Relaxed structures: InAs/In0.5625Ga0.4375As0.5Sb0.5 on InAs(001)

Each layer is strained to the substrate's lattice, and an alloy is one quasirandom cell.

A superlattice of the two layers (As36Ga10In38Sb12), relaxed in r2SCAN:
96
Lattice="8.6069 0 0 0 8.6069 0 0 0 36.7075" pbc="T T T"
In 8.588 4.276 0.739
In 4.318 4.355 0.737
In 0.013 0.019 0.786
In 4.29 8.557 0.78
As 2.15 4.292 2.25
As 2.153 0.003 2.309
As 6.453 4.312 2.283
As 6.454 8.594 2.289
In 6.444 2.15 3.798
In 2.165 2.164 3.81
In 2.142 6.436 3.798
In 6.465 6.453 3.82
As 4.308 2.154 5.336
As 8.605 2.155 5.311
As 4.298 6.45 5.32
As 0.006 6.451 5.334
In 0.004 0.006 6.841
In 0.001 4.297 6.845
In 4.303 8.601 6.848
In 4.305 4.307 6.853
As 2.149 0.001 8.369
As 6.461 0 8.365
As 2.149 4.302 8.367
As 6.461 4.303 8.365
In 2.146 2.153 9.89
In 6.463 2.154 9.887
In 2.145 6.454 9.889
In 6.464 6.452 9.885
As 0 2.157 11.423
As 4.305 2.16 11.391
As 4.307 6.449 11.392
As 8.606 6.45 11.42
In 4.314 0.002 12.892
In 4.301 4.303 12.921
In 8.601 8.605 12.937
In 0.006 4.306 12.957
As 6.436 0.005 14.442
As 2.176 8.602 14.414
As 2.172 4.31 14.47
As 6.438 4.301 14.456
In 2.188 2.124 15.949
In 6.421 2.147 15.977
In 2.201 6.483 15.972
In 6.411 6.461 15.962
As 0.014 2.126 17.421
As 8.605 6.491 17.407
As 4.291 2.133 17.552
As 4.312 6.474 17.573
Ga 4.258 4.294 18.846
Ga 4.306 0.011 18.925
In 0.064 4.317 18.859
In 8.59 8.604 18.973
As 2.271 4.324 20.282
As 2.278 8.584 20.331
As 6.318 0.052 20.403
Sb 6.361 4.241 20.424
In 2.218 2.17 21.788
Ga 6.375 2.036 21.863
In 2.284 6.431 21.87
In 6.333 6.553 22.008
Sb 8.526 2.098 23.363
Sb 4.374 2.21 23.538
Sb 0.048 6.504 23.53
As 4.263 6.392 23.609
Ga 4.336 4.39 25.035
In 8.556 4.245 25.121
In 4.236 8.527 25.132
In 0.083 0.063 25.264
Sb 2.274 4.222 26.652
As 2.216 0.073 26.779
Sb 6.316 4.345 26.776
Sb 6.406 8.579 26.863
Ga 2.319 2.071 28.19
Ga 6.279 2.173 28.284
In 2.195 6.519 28.282
Ga 6.4 6.444 28.397
Sb 0.024 2.161 29.542
As 4.269 2.127 29.748
As 8.525 6.478 29.66
As 4.374 6.476 29.839
Ga 4.25 4.283 31.092
Ga 4.324 0.019 31.18
In 0.083 4.383 31.193
In 8.562 8.563 31.243
As 2.302 4.345 32.587
As 2.27 8.571 32.563
As 6.319 0.061 32.687
Sb 6.341 4.223 32.689
In 2.193 2.144 34.039
Ga 6.396 2.04 34.155
In 2.316 6.469 34.166
In 6.305 6.539 34.264
Sb 8.536 2.122 35.671
Sb 4.356 2.131 35.774
Sb 0.033 6.472 35.764
As 4.279 6.477 35.905
